Relaxed structures from a DFT study of these cases:
- W on Al's site in CuAl (C2/m)
- W on Cu's site in CuAl (C2/m)

They can include metastable forms and reference structures, such as a clean host or a free molecule. Learned potentials proposed many of the starting structures, and made any amorphous part.

A periodic cell (Al120Cu119W), relaxed in r2SCAN:
240
Lattice="-8.0556 -12.1939 -5.623 -8.0556 12.1939 -5.623 15.8991 0 -5.6252" pbc="T T T"
Cu -2.491 0 -15.606
Al -0.141 0 -14.246
Al -2.142 -2.013 -14.106
Al -2.142 2.013 -14.106
Al 3.841 0 -14.04
Al 1.826 -2.053 -13.827
Al -4.189 0 -13.84
Al 1.826 2.053 -13.827
Cu 5.686 -8.115 -12.606
Cu -0.295 -6.093 -12.601
Cu 5.708 -4.066 -12.592
Cu -0.287 -2.034 -12.6
Cu -6.277 0 -12.602
Cu 5.709 0 -12.587
Cu -0.287 2.034 -12.6
Cu 5.708 4.066 -12.592
Cu -0.295 6.093 -12.601
Cu 5.686 8.115 -12.606
Cu 4.053 -6.1 -12.529
Cu -1.938 -4.059 -12.54
Cu -7.918 -2.034 -12.532
Cu 4.072 -2.039 -12.514
Cu -1.939 0 -12.517
Cu -7.918 2.034 -12.532
Cu 4.072 2.039 -12.514
Cu -1.938 4.059 -12.54
Cu 4.053 6.1 -12.529
Al 6.324 -10.139 -11.311
Al 0.392 -8.124 -11.27
Al 6.383 -6.093 -11.269
Cu -4.128 -4.06 -11.262
Al 0.403 -4.064 -11.275
Al -5.587 -2.033 -11.277
Al 6.401 -2.036 -11.261
Al -11.547 0 -11.263
Al 0.412 0 -11.277
Al -5.587 2.033 -11.277
Al 6.401 2.036 -11.261
Cu -4.128 4.06 -11.262
Al 0.403 4.064 -11.275
Al 6.383 6.093 -11.269
Al 0.392 8.124 -11.27
Al 6.324 10.139 -11.311
Al 3.294 -8.125 -11.222
Al -2.684 -6.095 -11.22
Cu 1.85 -6.096 -11.246
Al 3.305 -4.066 -11.231
Cu -10.104 -2.037 -11.246
Al -2.679 -2.032 -11.223
Cu 1.859 -2.032 -11.237
Al -8.663 0 -11.221
Cu -4.134 0 -11.246
Al 3.312 0 -11.216
Cu -10.104 2.037 -11.246
Al -2.679 2.032 -11.223
Cu 1.859 2.032 -11.237
Al 3.305 4.066 -11.231
Al -2.684 6.095 -11.22
Cu 1.85 6.096 -11.246
Al 3.294 8.125 -11.222
Cu 5.646 -8.122 -9.961
Cu -0.343 -6.089 -9.965
Cu -6.322 -4.068 -9.966
Cu 5.641 -4.06 -9.96
Cu -0.339 -2.031 -9.978
Cu -6.324 0 -9.966
Cu 5.645 0 -9.958
Cu -0.339 2.031 -9.978
Cu -6.322 4.068 -9.966
Cu 5.641 4.06 -9.96
Cu -0.343 6.089 -9.965
Cu 5.646 8.122 -9.961
Cu 3.975 -10.143 -9.896
Cu -1.985 -8.121 -9.9
Cu 3.998 -6.096 -9.898
Cu -1.986 -4.064 -9.899
Cu -12.269 -2.051 -9.938
Cu -7.967 -2.036 -9.896
Cu 3.998 -2.035 -9.891
Cu -13.903 0 -9.858
Cu -1.984 0 -9.904
Cu -7.967 2.036 -9.896
Cu 3.998 2.035 -9.891
Cu -12.269 2.051 -9.938
Cu -1.986 4.064 -9.899
Cu 3.998 6.096 -9.898
Cu -1.985 8.121 -9.9
Cu 3.975 10.143 -9.896
Al 1.902 -10.155 -8.653
Al 7.906 -8.127 -8.652
Al -10.067 -6.096 -8.654
Al 1.909 -6.096 -8.652
Al -4.073 -4.065 -8.657
Al 7.894 -4.067 -8.651
Al -4.072 0 -8.652
Al 7.892 0 -8.65
Al -4.073 4.065 -8.657
Al 7.894 4.067 -8.651
Al -10.067 6.096 -8.654
Al 1.909 6.096 -8.652
Al 7.906 8.127 -8.652
Al 1.902 10.155 -8.653
Al -4.069 -8.134 -8.644
Al -10.047 -2.037 -8.64
Al 1.906 -2.033 -8.643
Al -10.047 2.037 -8.64
Al 1.906 2.033 -8.643
Al -4.069 8.134 -8.644
Al -0.106 -8.125 -8.436
Al -6.089 -6.097 -8.437
Al 5.877 -6.097 -8.434
Al -12.062 -4.074 -8.432
Al -0.106 -4.057 -8.436
Al 11.85 -4.074 -8.439
Al -6.088 -2.033 -8.44
Al 5.876 -2.033 -8.431
Al -0.106 0 -8.436
Al -6.088 2.033 -8.44
Al 5.876 2.033 -8.431
Al -12.062 4.074 -8.432
Al -0.106 4.057 -8.436
Al 11.85 4.074 -8.439
Al -6.089 6.097 -8.437
Al 5.877 6.097 -8.434
Al -0.106 8.125 -8.436
Al -2.114 -10.155 -8.218
Al -8.118 -8.127 -8.219
Al 3.857 -8.134 -8.227
Al -2.121 -6.096 -8.219
Al 9.855 -6.096 -8.217
Al -8.106 -4.067 -8.221
Al 3.86 -4.065 -8.214
Al -2.118 -2.033 -8.229
Al 9.835 -2.037 -8.232
Al -8.104 0 -8.221
Al 3.86 0 -8.219
Al -2.118 2.033 -8.229
Al 9.835 2.037 -8.232
Al -8.106 4.067 -8.221
Al 3.86 4.065 -8.214
Al -2.121 6.096 -8.219
Al 9.855 6.096 -8.217
Al -8.118 8.127 -8.219
Al 3.857 8.134 -8.227
Al -2.114 10.155 -8.218
Cu -4.187 -10.143 -6.975
Cu 1.773 -8.121 -6.972
Cu -4.211 -6.096 -6.973
Cu 1.774 -4.064 -6.972
Cu -4.21 -2.035 -6.98
Cu 7.755 -2.036 -6.975
Cu 1.772 0 -6.968
Cu 13.69 0 -7.013
Cu -4.21 2.035 -6.98
Cu 7.755 2.036 -6.975
Cu 1.774 4.064 -6.972
Cu -4.211 6.096 -6.973
Cu 1.773 8.121 -6.972
Cu -4.187 10.143 -6.975
Cu -5.858 -8.122 -6.91
Cu 0.13 -6.089 -6.906
Cu -5.853 -4.06 -6.911
Cu 6.11 -4.068 -6.906
Cu 12.057 -2.051 -6.933
Cu 0.127 -2.031 -6.893
Cu -5.857 0 -6.913
Cu 6.111 0 -6.906
Cu 0.127 2.031 -6.893
Cu 12.057 2.051 -6.933
Cu -5.853 4.06 -6.911
Cu 6.11 4.068 -6.906
Cu 0.13 6.089 -6.906
Cu -5.858 8.122 -6.91
Al 2.472 -6.095 -5.651
Al -3.524 0 -5.655
Al 2.472 6.095 -5.651
Al -6.536 -10.139 -5.56
Cu -8.056 -8.114 -5.623
Al -3.506 -8.125 -5.649
Al -0.604 -8.124 -5.601
Al -6.595 -6.093 -5.602
Cu -2.063 -6.096 -5.625
Cu -8.056 -4.082 -5.623
Al -3.517 -4.066 -5.64
Al -0.615 -4.064 -5.596
Cu 3.916 -4.06 -5.609
Al -6.613 -2.036 -5.61
Cu -2.071 -2.032 -5.634
Al 2.467 -2.032 -5.648
Al 5.374 -2.033 -5.594
Cu 9.891 -2.037 -5.625
Cu -8.056 0 -5.623
Al -0.624 0 -5.595
Cu 3.922 0 -5.625
Al 8.451 0 -5.65
Al 11.334 0 -5.608
Al -6.613 2.036 -5.61
Cu -2.071 2.032 -5.634
Al 2.467 2.032 -5.648
Al 5.374 2.033 -5.594
Cu 9.891 2.037 -5.625
Cu -8.056 4.082 -5.623
Al -3.517 4.066 -5.64
Al -0.615 4.064 -5.596
Cu 3.916 4.06 -5.609
Al -6.595 6.093 -5.602
Cu -2.063 6.096 -5.625
Cu -8.056 8.114 -5.623
Al -3.506 8.125 -5.649
Al -0.604 8.124 -5.601
Al -6.536 10.139 -5.56
Cu -4.284 -2.039 -4.357
Cu 1.727 0 -4.354
Cu -4.284 2.039 -4.357
Cu -5.898 -8.115 -4.265
Cu -4.265 -6.1 -4.342
Cu 0.082 -6.093 -4.271
Cu -5.921 -4.066 -4.279
Cu 1.726 -4.059 -4.332
Cu 0.075 -2.034 -4.271
Cu 7.706 -2.034 -4.339
Cu -5.921 0 -4.284
Cu 6.064 0 -4.269
Cu 0.075 2.034 -4.271
Cu 7.706 2.034 -4.339
Cu -5.921 4.066 -4.279
Cu 1.726 4.059 -4.332
Cu -4.265 6.1 -4.342
Cu 0.082 6.093 -4.271
Cu -5.898 8.115 -4.265
Al -2.038 -2.053 -3.044
Al 3.977 0 -3.031
Al -2.038 2.053 -3.044
Al 1.93 -2.013 -2.765
Al -4.053 0 -2.832
Al 7.95 0 -2.813
Al 1.93 2.013 -2.765
Al -0.071 0 -2.626
Cu 2.279 0 -1.265
W 0 0 0

A periodic cell (Al120Cu119W), relaxed in r2SCAN:
240
Lattice="-8.0556 -12.1939 -5.623 -8.0556 12.1939 -5.623 15.8991 0 -5.6252" pbc="T T T"
Cu -2.401 0 -15.573
Al -0.158 0 -14.267
Al 3.806 -4.066 -14.063
Al 3.806 4.066 -14.063
Al -2.173 -2.037 -14.045
Al -2.173 2.037 -14.045
Al 1.794 -2.03 -13.845
Al -4.194 0 -13.836
Al 1.794 2.03 -13.845
Cu 5.711 -8.116 -12.588
Cu -0.292 -6.096 -12.595
Cu 5.683 -4.079 -12.608
Cu -7.932 -2.033 -12.554
Cu -0.293 -2.032 -12.588
Cu -6.286 0 -12.594
Cu 5.678 0 -12.612
Cu -7.932 2.033 -12.554
Cu -0.293 2.032 -12.588
Cu 5.683 4.079 -12.608
Cu -0.292 6.096 -12.595
Cu 5.711 8.116 -12.588
Cu 4.046 -6.102 -12.529
Cu -1.938 -4.061 -12.51
Cu 4.032 -2.036 -12.54
Cu -1.941 0 -12.525
Cu 4.032 2.036 -12.54
Cu -1.938 4.061 -12.51
Cu 4.046 6.102 -12.529
Al 0.406 -8.127 -11.27
Al 6.387 -6.101 -11.267
Al 0.397 -4.062 -11.264
Cu -10.126 -2.032 -11.263
Al -5.598 -2.03 -11.273
Al 6.339 -2.046 -11.287
Al -11.573 0 -11.281
Al 0.397 0 -11.259
Cu -10.126 2.032 -11.263
Al -5.598 2.03 -11.273
Al 6.339 2.046 -11.287
Al 0.397 4.062 -11.264
Al 6.387 6.101 -11.267
Al 0.406 8.127 -11.27
Al 6.409 -10.159 -11.249
Al 3.301 -8.126 -11.203
Al -2.683 -6.092 -11.212
Cu 1.851 -6.094 -11.244
Cu -4.137 -4.062 -11.244
Al 3.307 -4.066 -11.223
Cu 7.821 -4.087 -11.248
Al -2.689 -2.028 -11.208
Cu 1.847 -2.034 -11.247
Cu -16.105 0 -11.244
Al -8.663 0 -11.233
Cu -4.14 0 -11.247
Al 3.296 0 -11.226
Al -2.689 2.028 -11.208
Cu 1.847 2.034 -11.247
Cu -4.137 4.062 -11.244
Al 3.307 4.066 -11.223
Cu 7.821 4.087 -11.248
Al -2.683 6.092 -11.212
Cu 1.851 6.094 -11.244
Al 3.301 8.126 -11.203
Al 6.409 10.159 -11.249
Cu 5.645 -8.129 -9.966
Cu -0.345 -6.092 -9.96
Cu -6.335 -4.071 -9.967
Cu 5.635 -4.078 -9.961
Cu -12.325 -2.032 -9.972
Cu 5.623 0 -9.971
Cu -12.325 2.032 -9.972
Cu -6.335 4.071 -9.967
Cu 5.635 4.078 -9.961
Cu -0.345 6.092 -9.96
Cu 5.645 8.129 -9.966
Cu 4.002 -10.158 -9.875
Cu -1.98 -8.135 -9.911
Cu 3.998 -6.101 -9.894
Cu -2.002 -4.055 -9.872
Cu -7.989 -2.041 -9.917
Cu -0.348 -2.032 -9.949
Cu 3.991 -2.036 -9.897
Cu -13.97 0 -9.896
Cu -6.324 0 -9.921
Cu -1.985 0 -9.892
Cu -7.989 2.041 -9.917
Cu -0.348 2.032 -9.949
Cu 3.991 2.036 -9.897
Cu -2.002 4.055 -9.872
Cu 3.998 6.101 -9.894
Cu -1.98 8.135 -9.911
Cu 4.002 10.158 -9.875
Al 1.911 -10.16 -8.661
Al -4.07 -8.122 -8.657
Al -10.069 -6.103 -8.652
Al -10.083 -2.051 -8.664
Al 1.907 -2.029 -8.653
Al -4.067 0 -8.666
Al 7.937 0 -8.734
Al 1.907 2.029 -8.653
Al -10.083 2.051 -8.664
Al -10.069 6.103 -8.652
Al -4.07 8.122 -8.657
Al 1.911 10.16 -8.661
Al 7.892 -8.135 -8.646
Al 1.914 -6.1 -8.65
Al -4.088 -4.079 -8.643
Al 7.908 -4.059 -8.645
Al -4.088 4.079 -8.643
Al 7.908 4.059 -8.645
Al 1.914 6.1 -8.65
Al 7.892 8.135 -8.646
Al -6.095 -2.069 -8.461
Al 5.898 -2.037 -8.456
Al 5.898 2.037 -8.456
Al -6.095 2.069 -8.461
Al -0.104 -8.125 -8.441
Al -6.098 -6.1 -8.434
Al 5.878 -6.102 -8.427
Al -0.107 -4.064 -8.429
Al 11.863 -4.062 -8.416
Al -12.086 0 -8.446
Al -0.109 0 -8.424
Al -0.107 4.064 -8.429
Al 11.863 4.062 -8.416
Al -6.098 6.1 -8.434
Al 5.878 6.102 -8.427
Al -0.104 8.125 -8.441
Al 9.85 -1.947 -8.286
Al -8.174 0 -8.286
Al 11.875 0 -8.341
Al 9.85 1.947 -8.286
Al -2.124 -10.16 -8.235
Al -8.102 -8.123 -8.22
Al 3.868 -8.13 -8.212
Al -2.121 -6.101 -8.214
Al 9.851 -6.11 -8.218
Al -8.119 -4.065 -8.22
Al 3.866 -4.06 -8.219
Al -2.142 -2.025 -8.194
Al 3.87 0 -8.222
Al -2.142 2.025 -8.194
Al -8.119 4.065 -8.22
Al 3.866 4.06 -8.219
Al -2.121 6.101 -8.214
Al 9.851 6.11 -8.218
Al -8.102 8.123 -8.22
Al 3.868 8.13 -8.212
Al -2.124 10.16 -8.235
Cu -5.943 0 -7.074
Cu -4.205 -10.163 -6.984
Cu 1.773 -8.131 -6.972
Cu -4.213 -6.103 -6.975
Cu 1.779 -4.069 -6.973
Cu 7.76 -2.053 -6.962
Cu 1.785 0 -6.976
Cu 6.154 0 -6.954
Cu 13.777 0 -6.965
Cu 7.76 2.053 -6.962
Cu 1.779 4.069 -6.973
Cu -4.213 6.103 -6.975
Cu 1.773 8.131 -6.972
Cu -4.205 10.163 -6.984
Cu -5.857 -8.135 -6.912
Cu 0.13 -6.1 -6.915
Cu -5.861 -4.075 -6.904
Cu 6.111 -4.076 -6.912
Cu 12.149 -2.053 -6.857
Cu -4.258 -1.986 -6.902
Cu 0.144 -2.035 -6.907
Cu -4.258 1.986 -6.902
Cu 0.144 2.035 -6.907
Cu 12.149 2.053 -6.857
Cu -5.861 4.075 -6.904
Cu 6.111 4.076 -6.912
Cu 0.13 6.1 -6.915
Cu -5.857 8.135 -6.912
Al -3.518 -8.134 -5.651
Al 2.484 -2.033 -5.656
Cu 9.92 -2.03 -5.654
Cu -8.114 0 -5.694
Al 8.467 0 -5.672
Al 2.484 2.033 -5.656
Cu 9.92 2.03 -5.654
Al -3.518 8.134 -5.651
Al -6.597 -10.162 -5.606
Cu -8.049 -8.135 -5.617
Al -0.618 -8.128 -5.615
Al -6.61 -6.109 -5.608
Cu -2.066 -6.099 -5.62
Al 2.472 -6.098 -5.646
Al -3.507 -4.077 -5.649
Al -0.592 -4.078 -5.597
Cu 3.925 -4.069 -5.626
Al -6.682 -2.093 -5.618
Cu -2.024 -2.057 -5.635
Al 5.38 -2.03 -5.623
Al -3.405 0 -5.585
Al -0.594 0 -5.591
Cu 3.933 0 -5.635
Al 11.375 0 -5.565
Al 5.38 2.03 -5.623
Al -6.682 2.093 -5.618
Cu -2.024 2.057 -5.635
Al -3.507 4.077 -5.649
Al -0.592 4.078 -5.597
Cu 3.925 4.069 -5.626
Al -6.61 6.109 -5.608
Cu -2.066 6.099 -5.62
Al 2.472 6.098 -5.646
Cu -8.049 8.135 -5.617
Al -0.618 8.128 -5.615
Al -6.597 10.162 -5.606
W -5.792 0 -4.459
Cu -5.916 -8.126 -4.272
Cu -4.261 -6.108 -4.34
Cu 0.082 -6.104 -4.277
Cu -5.907 -4.102 -4.275
Cu 1.74 -4.066 -4.341
Cu -4.162 -2.1 -4.312
Cu 0.099 -2.038 -4.273
Cu 7.723 -2.032 -4.337
Cu 1.733 0 -4.345
Cu 6.078 0 -4.299
Cu 0.099 2.038 -4.273
Cu 7.723 2.032 -4.337
Cu -4.162 2.1 -4.312
Cu -5.907 4.102 -4.275
Cu 1.74 4.066 -4.341
Cu -4.261 6.108 -4.34
Cu 0.082 6.104 -4.277
Cu -5.916 8.126 -4.272
Al -1.974 -2.064 -2.999
Al 3.986 0 -3.038
Al -1.974 2.064 -2.999
Al 1.976 -2.031 -2.817
Al 7.955 0 -2.827
Al 1.976 2.031 -2.817
Al -0.044 0 -2.6
Cu 2.202 0 -1.288

A periodic cell (Al120Cu119W), relaxed in r2SCAN:
240
Lattice="-8.0556 -12.1939 -5.623 -8.0556 12.1939 -5.623 15.8991 0 -5.6252" pbc="T T T"
Cu -2.45 -0.034 -15.668
Al -0.179 -0.015 -14.297
Al 3.815 -4.062 -14.058
Al -2.185 -2.032 -14.064
Al 3.815 -0.003 -14.058
Al -2.187 2.013 -14.067
Al -8.17 0.003 -14.05
Al 1.797 -2.032 -13.845
Al -4.186 0.003 -13.834
Al 1.8 2.025 -13.847
Cu 5.705 -8.11 -12.601
Cu 5.695 -4.061 -12.595
Cu -0.298 -2.032 -12.605
Cu -6.289 0.005 -12.577
Cu 5.695 -0.004 -12.595
Cu -0.298 2.021 -12.618
Cu 5.705 4.046 -12.601
Cu -0.304 6.085 -12.597
Cu 5.765 8.063 -12.639
Cu 4.052 -6.093 -12.526
Cu -1.938 -4.06 -12.512
Cu -7.94 -2.032 -12.521
Cu 4.05 -2.032 -12.529
Cu -1.938 -0.005 -12.512
Cu -7.926 2.034 -12.538
Cu 4.052 2.028 -12.526
Cu -1.946 4.052 -12.537
Cu 4.053 6.042 -12.53
Al 6.4 -10.153 -11.277
Al 0.387 -8.117 -11.277
Cu 1.845 -6.082 -11.253
Al 6.395 -6.094 -11.273
Al 0.396 -4.059 -11.269
Al -5.593 -2.032 -11.258
Al 6.398 -2.032 -11.273
Al -11.569 0.003 -11.268
Al 0.396 -0.006 -11.269
Al -5.588 2.032 -11.269
Cu 1.845 2.017 -11.253
Al 6.395 2.03 -11.273
Cu -4.131 4.057 -11.254
Al 0.387 4.052 -11.277
Al 6.4 6.088 -11.277
Al 0.35 8.113 -11.26
Al 6.444 10.162 -11.346
Al 3.291 -8.113 -11.216
Al -2.684 -6.091 -11.221
Cu -4.136 -4.063 -11.244
Al 3.302 -4.061 -11.223
Cu -10.124 -2.032 -11.242
Al -2.683 -2.032 -11.215
Cu 1.848 -2.032 -11.249
Cu -16.084 0.011 -11.245
Al -8.672 0.003 -11.21
Cu -4.136 -0.002 -11.244
Al 3.302 -0.004 -11.223
Cu -10.12 2.037 -11.248
Al -2.684 2.026 -11.221
Al 3.291 4.048 -11.216
Al -2.675 6.09 -11.226
Cu 1.833 6.077 -11.249
Al 3.241 8.084 -11.226
Cu 5.645 -8.128 -9.968
Cu -0.346 -6.089 -9.97
Cu 5.649 -4.063 -9.962
Cu -12.316 -2.032 -9.962
Cu -0.344 -2.032 -9.958
Cu 5.649 -0.001 -9.962
Cu -12.315 2.031 -9.961
Cu -0.346 2.025 -9.97
Cu -6.32 4.061 -9.963
Cu 5.645 4.063 -9.968
Cu 5.605 8.164 -10.045
Cu 3.997 -10.162 -9.908
Cu -1.989 -8.122 -9.897
Cu 3.999 -6.093 -9.899
Cu -6.325 -4.064 -9.942
Cu -1.993 -4.062 -9.884
Cu -7.975 -2.032 -9.893
Cu 3.997 -2.032 -9.899
Cu -13.962 0.002 -9.892
Cu -6.325 0 -9.942
Cu -1.993 -0.003 -9.884
Cu -7.975 2.034 -9.9
Cu 3.999 2.028 -9.899
Cu -1.989 4.058 -9.897
Cu -0.349 6.081 -9.949
Cu 3.997 6.097 -9.908
Cu -1.989 8.123 -9.898
Cu 3.956 10.162 -9.857
Al 1.91 -10.158 -8.654
Al -4.072 -8.121 -8.652
Al 7.892 -8.143 -8.658
Al -10.065 -6.088 -8.651
Al 1.906 -6.095 -8.653
Al 1.907 -2.032 -8.652
Al -10.065 2.024 -8.651
Al 1.906 2.03 -8.653
Al -4.072 4.057 -8.652
Al 7.892 4.078 -8.658
Al 1.91 6.094 -8.654
Al -4.069 8.123 -8.653
Al 7.876 8.145 -8.674
Al -4.074 -4.066 -8.638
Al 7.91 -4.06 -8.647
Al -10.068 -2.032 -8.649
Al -4.074 0.001 -8.638
Al 7.91 -0.005 -8.647
Al -10.047 6.083 -8.645
Al 1.9 10.162 -8.597
Al -0.11 -8.118 -8.433
Al -6.091 -6.102 -8.439
Al 5.884 -6.101 -8.441
Al -0.112 -4.064 -8.428
Al 11.82 -4.092 -8.388
Al -6.103 -2.032 -8.417
Al 5.876 -2.032 -8.44
Al -0.112 -0.001 -8.428
Al 11.82 0.027 -8.388
Al -6.091 2.038 -8.439
Al 5.884 2.037 -8.441
Al -12.079 4.046 -8.437
Al -0.11 4.053 -8.433
Al -6.079 6.095 -8.441
Al 5.869 6.116 -8.444
Al -0.114 8.126 -8.427
Al -2.126 -10.152 -8.22
Al -8.106 -8.128 -8.223
Al 3.864 -8.135 -8.225
Al -2.122 -6.094 -8.214
Al 9.84 -6.124 -8.22
Al -8.119 -4.069 -8.22
Al 3.859 -4.069 -8.226
Al -2.128 -2.032 -8.213
Al 9.868 -2.032 -8.179
Al -8.119 0.004 -8.22
Al 3.859 0.005 -8.226
Al -2.122 2.029 -8.214
Al 9.84 2.059 -8.22
Al -8.106 4.063 -8.223
Al 3.864 4.07 -8.225
Al -2.126 6.087 -8.22
Al 9.855 6.105 -8.224
Al -8.06 8.094 -8.23
Al 3.87 8.127 -8.211
Al -2.128 10.162 -8.219
Cu -4.205 -10.156 -6.972
Cu 1.775 -8.127 -6.975
Cu -4.214 -6.093 -6.963
Cu 1.776 -4.066 -6.978
Cu 7.74 -2.032 -6.97
Cu 1.776 0.001 -6.978
Cu 13.821 0.067 -7.016
Cu -4.214 2.028 -6.963
Cu 7.751 2.044 -6.974
Cu 1.775 4.062 -6.975
Cu -4.205 6.092 -6.972
Cu 7.758 6.108 -6.995
Cu 1.767 8.125 -6.954
Cu -4.212 10.162 -6.971
Cu -5.852 -8.127 -6.912
Cu 0.127 -6.091 -6.899
Cu -5.87 -4.066 -6.923
Cu 6.102 -4.069 -6.919
Cu -4.221 -2.032 -6.941
Cu 0.131 -2.032 -6.902
W 12.125 -2.032 -6.901
Cu -5.87 0.002 -6.923
Cu 6.102 0.004 -6.919
Cu 0.127 2.026 -6.899
Cu 12.109 2.087 -6.907
Cu -5.852 4.062 -6.912
Cu 6.11 4.077 -6.914
Cu 0.13 6.095 -6.915
Cu -5.836 8.126 -6.904
Al 2.481 -6.103 -5.656
Al 2.48 -2.032 -5.66
Al 2.481 2.038 -5.656
Al -6.586 -10.156 -5.602
Cu -8.053 -8.135 -5.628
Al -3.519 -8.125 -5.645
Al -0.612 -8.129 -5.602
Al -6.609 -6.106 -5.615
Cu -2.067 -6.095 -5.617
Cu -8.058 -4.065 -5.629
Al -3.534 -4.063 -5.637
Al -0.617 -4.062 -5.577
Cu 3.924 -4.069 -5.627
Al -6.585 -2.032 -5.559
Cu -2.058 -2.032 -5.64
Al 5.373 -2.032 -5.601
Cu 9.848 -2.032 -5.558
Cu -8.058 0 -5.629
Al -3.534 -0.001 -5.637
Al -0.617 -0.002 -5.577
Cu 3.924 0.004 -5.627
Al 8.406 0.016 -5.637
Al 11.297 0.045 -5.603
Al -6.609 2.041 -5.615
Cu -2.067 2.03 -5.617
Al 5.38 2.039 -5.603
Cu 9.889 2.052 -5.626
Cu -8.053 4.071 -5.628
Al -3.519 4.061 -5.645
Al -0.612 4.065 -5.602
Cu 3.925 4.073 -5.631
Al -6.586 6.092 -5.602
Cu -2.064 6.092 -5.625
Al 2.467 6.097 -5.646
Cu -8.029 8.119 -5.622
Al -3.513 8.127 -5.645
Al -0.616 8.127 -5.587
Al -6.592 10.162 -5.602
Cu 1.746 -4.068 -4.357
Cu 1.746 0.004 -4.357
Cu -5.909 -8.125 -4.273
Cu -4.257 -6.094 -4.316
Cu 0.099 -6.11 -4.287
Cu -5.914 -4.093 -4.305
Cu -4.24 -2.032 -4.279
Cu 0.106 -2.032 -4.277
Cu 7.709 -2.032 -4.324
Cu -5.914 0.029 -4.305
Cu 6.067 0.006 -4.275
Cu -4.257 2.03 -4.316
Cu 0.099 2.045 -4.287
Cu 7.707 2.048 -4.326
Cu -5.909 4.061 -4.273
Cu 1.736 4.068 -4.34
Cu -4.259 6.098 -4.338
Cu 0.081 6.095 -4.277
Cu -5.907 8.127 -4.269
Al -1.953 -2.032 -3.074
Al 3.987 0.007 -3.03
Al -1.991 2.046 -3.022
Al 1.973 -2.032 -2.815
Al 1.976 2.035 -2.818
Al -4.023 4.083 -2.814
Al -0.005 0.036 -2.607
Cu 2.22 0.004 -1.281
